Relaxed surfaces of RuP (Pnma)

Miller indices refer to the conventional cell with roughly a = 5.5 Å, b = 3.2 Å, c = 6.1 Å. A slab's termination, or an adsorbate's site, needn't be the most stable one. Unless it was free, the lattice is the bulk crystal's, which may come from another functional.

A (011) slab (12 P and 12 Ru atoms), relaxed in r2SCAN:
24
Lattice="5.5274 0 0 0 6.901 0 0 0 21.8606" pbc="T T F"
P 3.814 0.65 7.342
P 4.478 4.101 7.343
Ru 0.021 2.066 8.229
Ru 2.743 5.516 8.229
Ru 2.855 2.625 8.418
Ru 5.436 6.076 8.419
P 1.729 0.633 8.884
P 1.036 4.084 8.883
P 4.452 2.721 10.098
P 3.839 6.171 10.098
Ru 0.032 0.761 10.891
Ru 2.731 4.211 10.89
Ru 2.796 1.218 10.969
Ru 5.495 4.669 10.971
P 1.076 2.709 11.762
P 1.688 6.159 11.762
P 4.492 1.346 12.977
P 3.8 4.796 12.978
Ru 2.673 2.804 13.441
Ru 0.092 6.255 13.442
Ru 5.507 3.364 13.631
Ru 2.785 6.814 13.631
P 1.05 1.329 14.518
P 1.715 4.779 14.518

A (011) slab with H added as an adsorbate (1 H, 12 P and 12 Ru atoms), relaxed in r2SCAN with the first 14 atoms held:
25
Lattice="5.5274 0 0 0 6.901 0 0 0 21.8606" pbc="T T F"
P 3.814 0.65 6.092
P 4.478 4.101 6.093
Ru 0.021 2.066 6.979
Ru 2.743 5.516 6.979
Ru 2.855 2.625 7.168
Ru 5.436 6.076 7.169
P 1.729 0.633 7.633
P 1.036 4.084 7.633
P 4.452 2.721 8.848
P 3.839 6.171 8.848
Ru 0.032 0.761 9.641
Ru 2.732 4.211 9.64
Ru 2.795 1.218 9.719
Ru 5.495 4.669 9.721
P 1.074 2.718 10.52
P 1.688 6.163 10.516
P 4.468 1.321 11.701
P 3.82 4.771 11.741
Ru 2.678 2.776 12.197
Ru 0.083 6.262 12.209
Ru 5.504 3.319 12.419
Ru 2.779 6.781 12.408
P 1.044 1.303 13.237
P 1.71 4.739 13.251
H 1.903 4.721 14.651

A (011) slab with H added as an adsorbate (1 H, 12 P and 12 Ru atoms), relaxed in r2SCAN with the first 14 atoms held:
25
Lattice="5.5274 0 0 0 6.901 0 0 0 21.8606" pbc="T T F"
P 3.814 0.65 6.092
P 4.478 4.101 6.093
Ru 0.021 2.066 6.979
Ru 2.743 5.516 6.979
Ru 2.855 2.625 7.168
Ru 5.436 6.076 7.169
P 1.729 0.633 7.633
P 1.036 4.084 7.633
P 4.452 2.721 8.848
P 3.839 6.171 8.848
Ru 0.032 0.761 9.641
Ru 2.732 4.211 9.64
Ru 2.795 1.218 9.719
Ru 5.495 4.669 9.721
P 1.057 2.713 10.514
P 1.684 6.154 10.493
P 4.49 1.34 11.707
P 3.813 4.783 11.713
Ru 2.755 2.784 12.229
Ru 0.056 6.26 12.163
Ru 0.03 3.359 12.424
Ru 2.755 6.793 12.365
P 1.007 1.314 13.248
P 1.677 4.84 13.271
H 3.081 2.839 13.808

A (011) slab (12 P and 12 Ru atoms), relaxed in HSE06+D4 with the first 14 atoms held:
24
Lattice="5.5274 0 0 0 6.901 0 0 0 21.8606" pbc="T T F"
P 3.814 0.65 6.092
P 4.478 4.101 6.093
Ru 0.021 2.066 6.979
Ru 2.743 5.516 6.979
Ru 2.855 2.625 7.168
Ru 5.436 6.076 7.169
P 1.729 0.633 7.633
P 1.036 4.084 7.633
P 4.452 2.721 8.848
P 3.839 6.171 8.848
Ru 0.032 0.761 9.641
Ru 2.732 4.211 9.64
Ru 2.795 1.218 9.719
Ru 5.495 4.669 9.721
P 1.07 2.709 10.463
P 1.694 6.159 10.463
P 4.495 1.376 11.665
P 3.797 4.826 11.665
Ru 2.666 2.842 12.118
Ru 0.099 6.293 12.118
Ru 5.495 3.397 12.293
Ru 2.796 6.847 12.292
P 1.047 1.345 13.148
P 1.718 4.795 13.148

A (011) slab with H added as an adsorbate (1 H, 12 P and 12 Ru atoms), relaxed in HSE06+D4 with the first 14 atoms held:
25
Lattice="5.5274 0 0 0 6.901 0 0 0 21.8606" pbc="T T F"
P 3.814 0.65 6.092
P 4.478 4.101 6.093
Ru 0.021 2.066 6.979
Ru 2.743 5.516 6.979
Ru 2.855 2.625 7.168
Ru 5.436 6.076 7.169
P 1.729 0.633 7.633
P 1.036 4.084 7.633
P 4.452 2.721 8.848
P 3.839 6.171 8.848
Ru 0.032 0.761 9.641
Ru 2.732 4.211 9.64
Ru 2.795 1.218 9.719
Ru 5.495 4.669 9.721
P 1.063 2.722 10.461
P 1.694 6.165 10.459
P 4.457 1.357 11.632
P 3.814 4.795 11.675
Ru 2.666 2.808 12.122
Ru 0.082 6.313 12.14
Ru 5.493 3.353 12.332
Ru 2.78 6.806 12.323
P 1.039 1.328 13.095
P 1.718 4.764 13.123
H 1.894 4.774 14.524
